Relaxed structures from a DFT study of an O vacancy near the interface of amorphous Al2O3 on bixbyite In2O3(001)

They can include metastable forms and reference structures, such as a clean host or a free molecule. Learned potentials proposed many of the starting structures, and made any amorphous part.

A reaction's end (Al44HIn48O137, charge +1), relaxed in r2SCAN:
230
Lattice="10.1571 0 0 0 10.1571 0 0 0 26.5713" pbc="T T T"
O 6.555 4.01 0.105
O 1.906 4.565 0.182
O 3.85 9.418 0.31
In 2.537 7.742 0.71
In 0.029 4.956 0.997
In 7.86 2.664 1.139
In 2.703 2.837 1.116
In 0.145 9.806 1.064
In 5.354 5.361 1.201
In 7.524 7.73 1.2
In 5.258 0.518 1.253
O 3.762 6.676 2.032
O 9.29 1.225 2.111
O 4.174 4.043 2.237
O 1.095 6.373 2.151
O 6.292 9.102 2.232
O 1.711 9.122 2.367
O 3.647 1.37 2.495
O 8.716 4.146 2.48
O 9.047 8.642 2.493
O 6.487 1.73 2.63
O 1.356 3.547 2.614
O 6.639 6.354 2.61
H 3.965 7.41 2.648
In 7.819 0.128 3.346
In 2.557 5.135 3.304
In 0.501 7.742 3.631
In 4.927 2.672 3.746
In 9.953 2.68 3.668
In 2.587 0.245 3.874
In 5.532 7.853 4.005
In 7.808 5.254 4.063
O 1.355 1.727 4.831
O 6.461 3.666 4.84
O 9.169 6.832 4.837
O 8.776 1.265 4.886
O 3.671 4.079 4.908
O 1.788 6.338 4.867
O 6.849 9.251 4.989
O 4.11 1.18 5.213
O 1.443 9.109 5.175
O 9.242 4.05 5.252
O 6.474 6.422 5.381
In 0.222 0.491 6.226
In 2.734 2.676 6.241
In 0.209 5.575 6.24
In 2.747 7.714 6.219
In 7.843 2.726 6.252
In 5.28 4.87 6.256
In 7.865 7.785 6.306
In 5.348 10.059 6.339
O 6.413 1.426 7.238
O 1.325 4.037 7.216
O 4.174 6.424 7.205
O 9.303 9.124 7.204
O 3.731 9.185 7.467
O 1.789 1.263 7.58
O 9.193 1.736 7.645
O 6.867 4.14 7.592
O 8.835 6.356 7.605
O 1.42 6.812 7.646
O 4.084 3.642 7.672
O 6.51 8.793 7.706
In 7.861 0.2 8.465
In 2.748 5.229 8.457
In 0.56 2.708 8.789
In 5.638 2.74 8.833
In 4.945 7.784 8.771
In 10.043 7.775 8.807
In 2.746 0.167 9.107
In 7.838 5.255 9.132
O 4.072 1.744 9.939
O 9.178 3.67 9.894
O 6.489 6.832 9.858
O 1.414 8.769 9.889
O 6.863 1.303 9.971
O 1.772 4.132 10
O 3.703 6.39 9.97
O 8.812 9.217 9.963
O 6.43 4.084 10.345
O 4.156 9.164 10.287
O 1.314 1.366 10.356
O 9.26 6.445 10.366
In 5.248 0.548 11.342
In 7.85 2.73 11.319
In 0.198 4.888 11.335
In 5.311 5.629 11.316
In 2.745 7.837 11.312
In 7.79 7.805 11.313
In 0.186 10.011 11.339
In 2.726 2.689 11.37
O 4.18 4.058 12.186
O 6.333 9.15 12.233
O 1.292 6.451 12.341
O 9.243 1.392 12.396
O 6.468 1.834 12.644
O 6.855 6.388 12.633
O 8.807 4.145 12.676
O 4.079 6.902 12.695
O 9.153 8.783 12.672
O 1.74 9.205 12.668
O 1.411 3.667 12.781
O 3.662 1.329 12.855
In 7.725 0.157 13.439
In 2.777 5.3 13.402
In 0.456 7.739 13.83
In 4.966 2.782 13.854
In 10.028 2.766 13.959
In 5.543 7.784 13.953
In 7.915 5.338 14.193
In 2.573 0.108 14.297
O 3.917 4.345 14.843
O 8.96 7.007 14.911
O 7.006 8.998 14.882
O 4.177 9.096 15.013
O 1.091 1.457 15.117
O 6.747 3.609 15.076
O 8.704 1.157 15.209
O 5.82 1.3 15.192
O 2.116 6.332 15.237
O 6.142 6.192 15.275
O 9.38 4.191 15.394
O 1.128 8.953 15.447
Al 7.28 2.04 15.793
Al 8.012 8.104 15.947
Al 4.782 0.22 16.076
Al 10.152 0.208 16.114
Al 6.008 4.754 16.239
O 3.355 1.229 16.316
Al 3.106 4.994 16.304
O 1.657 3.935 16.459
Al 1.728 7.375 16.67
Al 1.918 2.142 16.781
Al 0.097 4.814 16.78
O 9.138 9.088 16.927
O 4.643 4.112 17.168
O 0.196 6.542 17.264
O 7.043 7.655 17.348
O 7.463 4.899 17.375
O 5.646 10.003 17.527
O 0.61 1.128 17.558
O 7.34 2.113 17.557
O 3.049 6.276 17.583
O 1.44 8.598 17.991
Al 9.846 8.133 18.345
Al 8.014 3.525 18.427
O 9.79 3.993 18.389
Al 7.45 6.33 18.383
O 2.417 2.823 18.538
Al 5.865 8.449 18.473
Al 4.143 3.237 18.604
Al 6.532 0.885 18.71
O 4.184 8.239 18.953
O 5.931 6.51 19.229
Al 0.716 0.714 19.292
Al 3.796 6.431 19.293
Al 2.575 8.773 19.301
O 5 1.84 19.391
O 8.757 6.973 19.425
Al 1.083 3.585 19.486
O 6.823 9.439 19.57
O 9.723 9.517 19.637
O 6.892 3.938 19.707
O 4.183 4.595 19.714
O 2.415 0.293 19.787
O 7.694 1.471 20.04
O 2.174 7.252 20.086
O 0.255 2.178 20.215
O 1.798 4.718 20.644
Al 5.876 5.291 20.601
Al 8.201 9.87 20.664
Al 3.914 1.017 20.776
Al 6.47 2.576 20.913
O 4.361 6.36 21.195
Al 8.465 6.834 21.23
Al 1.512 6.319 21.409
O 3.067 2.433 21.538
Al 3.596 4.227 21.501
Al 9.276 2.291 21.632
O 5.528 1.213 21.733
O 7.221 5.731 21.7
O 5.413 3.936 21.782
O 7.817 8.41 21.797
O 3.706 9.484 21.773
O 9.963 6.171 21.93
O 9.111 0.555 22.043
O 7.756 3 22.087
Al 3.969 7.727 22.212
O 0.186 3.394 22.582
O 2.307 7.31 22.707
Al 1.87 2.804 22.926
O 1.434 0.936 22.953
Al 6.872 4.238 23.075
O 2.789 4.463 23.092
Al 2.881 10.133 23.185
Al 9.898 4.982 23.346
Al 6.875 8.305 23.345
Al 10.104 0.053 23.404
Al 5.674 1.177 23.477
O 5.16 7.75 23.534
O 0.035 8.532 23.912
O 6.839 10.019 23.996
O 4.049 0.895 24.117
O 8.378 4.699 24.127
O 6.124 2.721 24.154
O 6.053 5.377 24.169
O 7.876 7.37 24.424
Al 1.66 7.623 24.397
O 0.829 5.846 24.472
O 2.447 9.273 24.614
O 1.669 3.002 24.704
O 9.439 1.002 24.804
Al 4.804 6.368 24.912
Al 2.378 4.784 25.009
Al 7.439 5.782 25.255
O 3.073 6.775 25.299
Al 7.859 0.334 25.39
Al 9.353 7.775 25.382
Al 0.423 2.172 25.605
Al 5.298 3.239 25.611
O 4.169 4.607 25.586
Al 3.187 0.425 25.728
O 5.997 6.745 26.306
O 0.767 8.053 26.28
O 8.529 9.128 26.331
O 4.216 1.963 26.422
O 6.89 1.172 26.53
O 8.726 6.333 26.538
O 1.553 1.083 26.553
O 9.555 3.177 26.563

A reaction's end (Al44HIn48O137, charge +1), relaxed in r2SCAN:
230
Lattice="10.1571 0 0 0 10.1571 0 0 0 26.5713" pbc="T T T"
O 6.588 4.03 0.06
O 1.943 4.569 0.197
O 3.877 9.395 0.331
In 2.593 7.698 0.833
In 0.055 4.967 0.983
In 0.188 9.789 1.028
In 7.88 2.699 1.106
In 2.715 2.812 1.119
In 5.245 5.338 1.093
In 7.509 7.711 1.206
In 5.274 0.502 1.271
O 9.354 1.254 2.059
O 1.104 6.398 2.141
O 3.847 6.643 2.128
O 4.195 3.973 2.219
O 6.268 9.069 2.326
O 1.699 9.129 2.388
O 3.66 1.336 2.506
O 8.734 4.158 2.468
O 6.599 6.28 2.518
O 9.042 8.658 2.476
O 6.514 1.737 2.612
O 1.376 3.568 2.609
In 7.907 0.199 3.255
In 2.593 5.168 3.261
In 5.069 7.553 3.617
In 0.479 7.745 3.633
In 4.928 2.664 3.74
In 9.971 2.726 3.662
In 2.571 0.244 3.886
In 7.759 5.269 4.021
H 6.327 9.042 4.394
O 1.348 1.738 4.83
O 6.446 3.673 4.832
O 9.109 6.849 4.816
O 8.791 1.304 4.851
O 3.665 4.1 4.894
O 1.745 6.331 4.856
O 6.909 9.473 5.036
O 4.084 1.199 5.223
O 9.207 4.075 5.238
O 1.404 9.115 5.183
O 6.357 6.475 5.264
In 0.193 0.496 6.218
In 2.704 2.705 6.228
In 7.821 2.736 6.234
In 5.256 4.891 6.238
In 0.171 5.586 6.223
In 2.714 7.708 6.204
In 7.776 7.742 6.277
In 5.246 10.089 6.397
O 6.383 1.435 7.237
O 1.289 4.049 7.209
O 4.139 6.429 7.206
O 9.222 9.121 7.161
O 3.661 9.18 7.492
O 1.758 1.275 7.575
O 9.16 1.738 7.63
O 6.837 4.154 7.575
O 8.782 6.361 7.585
O 1.377 6.819 7.635
O 4.056 3.654 7.663
O 6.444 8.785 7.66
In 7.822 0.2 8.442
In 2.712 5.235 8.451
In 0.53 2.712 8.778
In 5.607 2.753 8.826
In 4.899 7.78 8.775
In 9.997 7.788 8.78
In 2.699 0.175 9.116
In 7.809 5.257 9.125
O 6.457 6.84 9.85
O 4.043 1.748 9.932
O 9.149 3.672 9.884
O 1.371 8.769 9.886
O 8.773 9.221 9.943
O 6.833 1.303 9.959
O 1.742 4.134 9.993
O 3.666 6.389 9.971
O 6.404 4.09 10.338
O 9.232 6.449 10.348
O 4.121 9.168 10.289
O 1.28 1.372 10.355
In 5.222 0.551 11.336
In 7.826 2.73 11.31
In 0.172 4.894 11.327
In 5.285 5.632 11.314
In 2.712 7.838 11.312
In 7.763 7.808 11.305
In 0.154 10.012 11.331
In 2.702 2.694 11.366
O 4.158 4.06 12.181
O 6.309 9.153 12.229
O 1.266 6.453 12.342
O 9.216 1.393 12.391
O 6.444 1.837 12.636
O 6.834 6.389 12.627
O 8.785 4.145 12.668
O 4.056 6.904 12.693
O 9.127 8.784 12.66
O 1.715 9.212 12.664
O 3.643 1.331 12.85
O 1.388 3.671 12.773
In 7.699 0.159 13.436
In 2.755 5.3 13.402
In 0.435 7.749 13.826
In 4.949 2.781 13.853
In 10.011 2.765 13.954
In 5.526 7.781 13.952
In 7.901 5.339 14.187
In 2.561 0.109 14.294
O 3.894 4.333 14.837
O 8.948 7.01 14.906
O 6.994 8.994 14.879
O 4.166 9.097 15.011
O 1.082 1.461 15.114
O 6.74 3.608 15.075
O 8.695 1.158 15.204
O 5.814 1.295 15.186
O 2.12 6.333 15.24
O 6.128 6.186 15.273
O 9.375 4.196 15.387
O 1.118 8.956 15.442
Al 7.271 2.039 15.79
Al 8.007 8.108 15.946
Al 4.776 0.217 16.076
Al 10.147 0.213 16.113
Al 6.013 4.754 16.247
O 3.35 1.23 16.312
Al 3.103 4.992 16.303
O 1.651 3.936 16.459
Al 1.727 7.371 16.671
Al 1.915 2.145 16.779
Al 0.092 4.814 16.777
O 9.134 9.092 16.925
O 4.642 4.111 17.163
O 0.191 6.544 17.258
O 7.045 7.651 17.346
O 7.471 4.898 17.375
O 5.645 9.998 17.525
O 0.609 1.13 17.558
O 7.336 2.112 17.553
O 3.043 6.27 17.589
O 1.443 8.594 17.99
Al 9.848 8.139 18.343
Al 8.02 3.519 18.427
O 9.793 3.993 18.39
Al 7.46 6.329 18.385
O 2.419 2.827 18.538
Al 5.868 8.443 18.475
Al 4.146 3.237 18.604
Al 6.532 0.881 18.709
O 4.185 8.235 18.953
O 5.94 6.511 19.229
Al 0.722 0.722 19.293
Al 3.794 6.429 19.298
Al 2.577 8.774 19.303
O 5.001 1.837 19.387
O 8.768 6.975 19.424
Al 1.089 3.594 19.489
O 6.828 9.435 19.569
O 9.73 9.523 19.634
O 6.897 3.937 19.703
O 4.191 4.595 19.715
O 2.42 0.296 19.785
O 7.699 1.468 20.03
O 2.18 7.257 20.099
O 0.265 2.186 20.222
Al 5.887 5.292 20.599
O 1.809 4.722 20.651
Al 8.211 9.875 20.662
Al 3.925 1.018 20.776
Al 6.487 2.576 20.912
O 4.369 6.36 21.196
Al 8.483 6.833 21.231
Al 1.528 6.323 21.429
O 3.082 2.434 21.546
Al 3.612 4.23 21.506
O 5.547 1.21 21.728
Al 9.304 2.296 21.651
O 7.235 5.732 21.694
O 5.429 3.934 21.78
O 7.842 8.412 21.796
O 3.715 9.49 21.77
O 9.978 6.171 21.941
O 9.13 0.557 22.047
O 7.778 3.005 22.078
Al 3.979 7.733 22.208
O 0.209 3.397 22.602
O 2.326 7.312 22.727
Al 1.895 2.81 22.941
O 1.452 0.939 22.969
Al 6.89 4.241 23.069
O 2.814 4.469 23.101
Al 2.901 10.138 23.191
Al 6.911 8.299 23.347
Al 10.122 0.049 23.41
Al 9.914 4.987 23.364
Al 5.701 1.165 23.472
O 5.185 7.764 23.52
O 0.066 8.536 23.937
O 6.869 10.012 24
O 4.079 0.89 24.119
O 6.15 2.71 24.145
O 8.387 4.693 24.128
O 6.06 5.38 24.154
O 7.909 7.354 24.421
Al 1.697 7.628 24.44
O 0.842 5.848 24.493
O 2.489 9.269 24.619
O 1.704 3.008 24.717
O 9.462 0.997 24.816
Al 4.836 6.409 24.88
Al 2.411 4.799 25.024
Al 7.445 5.765 25.266
O 3.109 6.753 25.303
Al 7.886 0.318 25.399
Al 9.387 7.749 25.394
Al 0.452 2.172 25.603
Al 5.326 3.212 25.603
O 4.203 4.589 25.614
Al 3.224 0.401 25.738
O 6.017 6.767 26.276
O 0.83 8.034 26.295
O 8.552 9.107 26.338
O 4.248 1.94 26.429
O 1.584 1.078 26.548
O 6.92 1.153 26.547
O 9.583 3.194 26.542
O 8.743 6.328 26.546

A reaction's end (Al44HIn48O137, charge +1), relaxed in r2SCAN:
230
Lattice="10.1571 0 0 0 10.1571 0 0 0 26.5713" pbc="T T T"
O 6.523 4.014 0.144
O 1.914 4.58 0.182
O 3.838 9.425 0.312
In 2.612 7.702 0.835
In 0.03 4.965 0.982
In 0.133 9.794 1.014
In 7.856 2.668 1.129
In 2.673 2.833 1.098
In 5.263 5.432 1.147
In 5.254 0.516 1.216
In 7.515 7.724 1.175
O 9.286 1.21 2.11
O 1.109 6.402 2.114
O 4.152 4.043 2.181
O 3.896 6.751 2.217
O 6.24 9.079 2.216
O 1.654 9.121 2.335
O 3.619 1.384 2.482
O 8.722 4.136 2.471
O 6.66 6.32 2.55
O 9.023 8.63 2.47
O 6.473 1.696 2.625
O 1.361 3.579 2.622
In 2.601 5.216 3.23
In 7.804 0.08 3.35
In 9.951 2.688 3.647
In 4.943 2.765 3.641
In 0.466 7.727 3.613
In 2.467 0.239 3.775
In 5.319 7.705 3.764
In 7.776 5.239 4.032
H 4.913 0.404 4.216
O 1.399 1.738 4.842
O 6.453 3.638 4.828
O 1.748 6.295 4.845
O 9.125 6.813 4.803
O 4.385 0.855 4.9
O 8.791 1.239 4.873
O 3.668 4.008 4.894
O 6.753 9.174 4.93
O 1.394 9.111 5.137
O 9.224 4.031 5.244
O 6.378 6.393 5.297
In 2.806 7.698 6.117
In 0.213 0.463 6.222
In 7.83 2.692 6.233
In 0.168 5.601 6.214
In 7.798 7.748 6.235
In 2.59 2.818 6.262
In 5.268 4.85 6.257
In 5.399 9.901 6.425
O 6.38 1.38 7.219
O 4.166 6.394 7.235
O 9.253 9.105 7.171
O 1.236 4.082 7.261
O 3.717 9.177 7.487
O 1.797 1.286 7.552
O 9.184 1.715 7.641
O 6.844 4.1 7.581
O 8.789 6.35 7.575
O 1.416 6.846 7.59
O 4.035 3.626 7.657
O 6.535 8.707 7.761
In 7.86 0.179 8.468
In 2.705 5.266 8.469
In 0.525 2.696 8.81
In 5.61 2.715 8.819
In 4.913 7.749 8.806
In 10.027 7.771 8.768
In 2.732 0.16 9.1
In 7.814 5.243 9.116
O 4.055 1.732 9.938
O 9.15 3.663 9.895
O 6.468 6.803 9.879
O 1.398 8.759 9.879
O 6.846 1.286 9.959
O 1.751 4.125 9.999
O 3.672 6.377 9.997
O 8.808 9.201 9.958
O 1.3 1.354 10.344
O 6.404 4.065 10.329
O 9.25 6.435 10.336
O 4.138 9.154 10.298
In 5.234 0.536 11.344
In 7.827 2.722 11.314
In 0.177 4.887 11.334
In 5.302 5.609 11.331
In 2.725 7.834 11.325
In 7.785 7.789 11.309
In 0.174 9.996 11.334
In 2.714 2.683 11.367
O 4.167 4.045 12.188
O 6.328 9.139 12.228
O 1.273 6.445 12.347
O 9.229 1.382 12.384
O 6.452 1.823 12.641
O 6.849 6.378 12.638
O 8.79 4.136 12.672
O 4.068 6.892 12.702
O 9.143 8.77 12.668
O 1.726 9.203 12.67
O 1.395 3.66 12.772
O 3.65 1.321 12.851
In 7.717 0.147 13.434
In 2.761 5.292 13.403
In 0.446 7.736 13.838
In 4.953 2.772 13.858
In 10.015 2.758 13.954
In 5.535 7.776 13.956
In 7.909 5.332 14.196
In 2.566 0.105 14.299
O 3.897 4.328 14.839
O 8.953 7.003 14.915
O 7 8.993 14.88
O 4.172 9.092 15.013
O 1.085 1.458 15.114
O 6.742 3.605 15.076
O 8.699 1.155 15.202
O 5.815 1.293 15.191
O 2.117 6.333 15.238
O 6.13 6.184 15.277
O 9.379 4.19 15.389
O 1.124 8.955 15.446
Al 7.275 2.035 15.79
Al 8.011 8.106 15.949
Al 4.778 0.214 16.077
Al 10.15 0.21 16.114
Al 6.014 4.751 16.248
O 3.351 1.226 16.311
Al 3.105 4.991 16.304
O 1.653 3.936 16.458
Al 1.731 7.37 16.675
Al 1.917 2.144 16.779
Al 0.094 4.813 16.778
O 9.138 9.091 16.926
O 4.642 4.111 17.163
O 0.195 6.542 17.261
O 7.046 7.652 17.347
O 7.471 4.898 17.376
O 5.646 9.999 17.526
O 0.61 1.131 17.556
O 7.338 2.112 17.552
O 3.045 6.271 17.588
O 1.444 8.595 17.992
Al 9.85 8.138 18.345
Al 8.02 3.519 18.429
O 9.792 3.994 18.388
Al 7.46 6.33 18.385
O 2.419 2.828 18.536
Al 5.869 8.444 18.477
Al 4.145 3.24 18.604
Al 6.532 0.885 18.708
O 4.185 8.237 18.951
O 5.943 6.516 19.232
Al 0.721 0.723 19.291
Al 3.791 6.432 19.299
Al 2.579 8.778 19.304
O 5.001 1.841 19.384
O 8.768 6.977 19.423
Al 1.088 3.596 19.487
O 6.827 9.442 19.568
O 9.729 9.524 19.632
O 6.898 3.941 19.705
O 4.192 4.599 19.712
O 2.42 0.301 19.781
O 7.699 1.476 20.03
O 2.18 7.263 20.1
O 0.262 2.187 20.216
O 1.808 4.73 20.64
Al 5.887 5.298 20.602
Al 8.209 9.877 20.659
Al 3.923 1.026 20.771
Al 6.481 2.582 20.912
O 4.365 6.363 21.195
Al 8.48 6.838 21.229
Al 1.529 6.327 21.43
O 3.077 2.443 21.536
Al 3.607 4.237 21.499
Al 9.292 2.298 21.639
O 5.537 1.223 21.729
O 7.236 5.734 21.695
O 5.424 3.941 21.782
O 7.834 8.417 21.788
O 3.714 9.495 21.762
O 9.976 6.179 21.935
O 9.123 0.56 22.038
O 7.767 3.001 22.087
Al 3.975 7.738 22.207
O 0.197 3.406 22.584
O 2.325 7.319 22.728
O 1.443 0.951 22.949
Al 1.882 2.818 22.926
Al 6.884 4.237 23.076
O 2.794 4.479 23.086
Al 2.893 10.151 23.175
Al 6.897 8.313 23.335
Al 10.12 0.057 23.397
Al 9.911 4.994 23.352
Al 5.684 1.189 23.475
O 5.179 7.762 23.517
O 0.063 8.545 23.919
O 6.849 10.026 23.987
O 4.059 0.913 24.109
O 8.389 4.701 24.127
O 6.136 2.73 24.162
O 6.066 5.387 24.157
O 7.91 7.378 24.404
Al 1.695 7.646 24.442
O 0.837 5.858 24.481
O 2.469 9.292 24.602
O 1.677 3.019 24.703
O 9.447 1.01 24.793
Al 4.82 6.392 24.883
Al 2.391 4.809 25.01
Al 7.452 5.804 25.236
O 3.102 6.781 25.31
Al 7.874 0.332 25.377
Al 9.396 7.761 25.376
Al 0.425 2.184 25.59
Al 5.303 3.245 25.62
O 4.18 4.618 25.579
Al 3.185 0.425 25.721
O 6.022 6.777 26.264
O 0.83 8.04 26.28
O 8.551 9.121 26.312
O 4.214 1.966 26.415
O 1.549 1.093 26.541
O 6.906 1.161 26.525
O 8.743 6.336 26.523
O 9.558 3.179 26.56

A reaction's end (Al44HIn48O137, charge +1), relaxed in r2SCAN:
230
Lattice="10.1571 0 0 0 10.1571 0 0 0 26.5713" pbc="T T T"
O 9.584 3.173 0.002
O 6.551 4.001 0.136
O 1.949 4.566 0.2
O 3.853 9.413 0.338
In 2.638 7.702 0.895
In 0.073 4.947 1.013
In 7.871 2.66 1.132
In 2.701 2.823 1.141
In 7.57 7.711 1.135
In 0.181 9.79 1.056
In 5.261 0.525 1.237
In 5.278 5.384 1.161
O 9.291 1.202 2.112
O 1.168 6.402 2.14
O 4.183 4.009 2.229
O 6.277 9.056 2.151
O 3.964 6.761 2.302
O 1.696 9.131 2.414
O 3.63 1.34 2.507
O 8.738 4.127 2.475
O 6.731 6.292 2.502
O 9.04 8.626 2.483
O 6.477 1.696 2.628
O 1.365 3.588 2.638
In 7.789 0.089 3.333
In 2.628 5.197 3.293
In 0.472 7.729 3.64
In 5.473 7.693 3.64
In 4.902 2.647 3.739
In 9.94 2.676 3.652
In 2.524 0.26 3.896
In 7.769 5.212 4.032
H 4 8.394 4.659
O 1.298 1.732 4.843
O 6.426 3.647 4.824
O 9.094 6.807 4.807
O 8.719 1.234 4.876
O 3.643 4.071 4.903
O 1.734 6.337 4.88
O 6.661 9.17 4.866
O 4.046 1.176 5.214
O 9.192 4.026 5.247
O 6.307 6.419 5.229
O 1.354 9.116 5.191
In 0.149 0.484 6.227
In 2.679 2.68 6.236
In 7.788 2.703 6.235
In 5.218 4.866 6.234
In 0.138 5.564 6.229
In 2.642 7.727 6.249
In 7.736 7.763 6.213
In 5.283 10.021 6.287
O 6.349 1.397 7.205
O 1.266 4.034 7.208
O 4.1 6.424 7.183
O 9.19 9.105 7.153
O 3.668 9.184 7.459
O 1.728 1.259 7.573
O 9.129 1.723 7.643
O 6.803 4.133 7.563
O 8.727 6.36 7.554
O 4.027 3.639 7.665
O 1.33 6.796 7.655
O 6.434 8.762 7.65
In 7.783 0.177 8.432
In 2.688 5.221 8.449
In 0.504 2.699 8.78
In 5.583 2.726 8.811
In 4.881 7.774 8.754
In 9.949 7.78 8.773
In 2.691 0.163 9.099
In 7.778 5.25 9.107
O 6.431 6.831 9.844
O 6.807 1.293 9.947
O 4.02 1.736 9.927
O 9.125 3.67 9.875
O 1.348 8.76 9.866
O 8.746 9.214 9.939
O 1.72 4.123 9.991
O 3.647 6.382 9.955
O 1.265 1.362 10.349
O 6.379 4.078 10.321
O 9.203 6.439 10.336
O 4.103 9.156 10.274
In 5.2 0.54 11.33
In 7.804 2.725 11.299
In 0.15 4.888 11.32
In 5.265 5.623 11.303
In 2.691 7.829 11.297
In 7.74 7.799 11.3
In 0.136 10.003 11.319
In 2.683 2.685 11.361
O 4.14 4.051 12.173
O 6.29 9.146 12.225
O 1.248 6.445 12.335
O 9.197 1.386 12.38
O 6.427 1.83 12.626
O 6.815 6.379 12.623
O 8.767 4.137 12.661
O 4.038 6.898 12.682
O 9.111 8.776 12.651
O 1.702 9.205 12.653
O 3.63 1.323 12.845
O 1.371 3.664 12.767
In 7.684 0.154 13.43
In 2.74 5.292 13.396
In 4.938 2.775 13.849
In 0.422 7.748 13.818
In 9.997 2.756 13.947
In 5.512 7.77 13.947
In 7.892 5.334 14.182
In 2.552 0.099 14.287
O 3.883 4.323 14.829
O 8.94 7.004 14.9
O 6.984 8.986 14.872
O 4.159 9.091 15.008
O 1.076 1.457 15.108
O 6.734 3.603 15.073
O 8.689 1.153 15.197
O 5.81 1.289 15.179
O 2.121 6.327 15.237
O 6.119 6.18 15.271
O 9.371 4.193 15.38
O 1.113 8.951 15.435
Al 7.265 2.034 15.787
Al 8.002 8.105 15.941
Al 4.772 0.211 16.071
Al 10.144 0.21 16.108
Al 6.014 4.749 16.248
O 3.347 1.224 16.306
Al 3.101 4.987 16.299
O 1.648 3.931 16.455
Al 1.727 7.364 16.668
Al 1.913 2.142 16.774
Al 0.089 4.809 16.771
O 9.132 9.088 16.919
O 4.64 4.105 17.159
O 0.188 6.54 17.251
O 7.045 7.646 17.343
O 7.471 4.894 17.375
O 5.646 9.996 17.52
O 0.61 1.126 17.553
O 7.335 2.11 17.55
O 3.042 6.263 17.589
O 1.445 8.588 17.986
Al 9.849 8.137 18.338
Al 8.022 3.515 18.426
O 9.795 3.991 18.387
Al 7.464 6.326 18.384
O 2.42 2.825 18.535
Al 5.871 8.441 18.471
Al 4.147 3.234 18.603
Al 6.533 0.879 18.707
O 4.189 8.23 18.945
O 5.945 6.507 19.229
Al 0.727 0.721 19.291
Al 3.8 6.425 19.297
Al 2.581 8.77 19.298
O 5.003 1.833 19.384
O 8.773 6.973 19.422
Al 1.093 3.597 19.488
O 6.83 9.433 19.567
O 9.733 9.521 19.627
O 6.904 3.934 19.706
O 4.199 4.591 19.715
O 2.425 0.292 19.784
O 7.702 1.466 20.028
O 2.188 7.26 20.104
O 0.269 2.186 20.218
O 1.817 4.724 20.649
Al 5.896 5.292 20.602
Al 8.216 9.873 20.658
Al 3.932 1.017 20.775
Al 6.495 2.575 20.914
O 4.378 6.359 21.196
Al 8.495 6.832 21.23
Al 1.545 6.325 21.437
O 3.089 2.433 21.543
Al 3.62 4.226 21.504
O 5.551 1.216 21.733
Al 9.313 2.293 21.65
O 7.249 5.728 21.694
O 5.438 3.935 21.785
O 7.85 8.411 21.793
O 3.73 9.489 21.772
O 9.992 6.177 21.944
O 9.143 0.553 22.04
O 7.785 2.996 22.085
Al 3.997 7.731 22.215
O 0.219 3.399 22.596
O 2.35 7.306 22.741
Al 1.902 2.808 22.94
O 1.464 0.941 22.963
Al 6.901 4.233 23.076
O 2.818 4.466 23.099
Al 2.917 10.144 23.188
Al 6.919 8.304 23.346
Al 10.138 0.049 23.404
Al 9.936 4.989 23.361
Al 5.706 1.178 23.479
O 5.201 7.754 23.527
O 0.098 8.539 23.936
O 6.874 10.017 23.995
O 4.083 0.905 24.124
O 8.41 4.693 24.126
O 6.156 2.721 24.163
O 6.089 5.382 24.161
O 7.934 7.373 24.423
O 0.864 5.853 24.495
Al 1.734 7.635 24.462
O 2.5 9.281 24.616
O 1.698 3.009 24.717
O 9.467 1.007 24.798
Al 4.845 6.382 24.898
Al 2.416 4.794 25.027
Al 7.479 5.787 25.242
O 3.131 6.772 25.341
Al 7.898 0.324 25.387
Al 9.436 7.754 25.384
Al 0.447 2.173 25.606
Al 5.324 3.225 25.624
O 4.207 4.604 25.593
Al 3.203 0.412 25.739
O 6.043 6.75 26.284
O 0.863 8.04 26.315
O 8.59 9.118 26.319
O 4.228 1.956 26.432
O 6.92 1.151 26.529
O 8.787 6.318 26.522
O 1.57 1.082 26.559
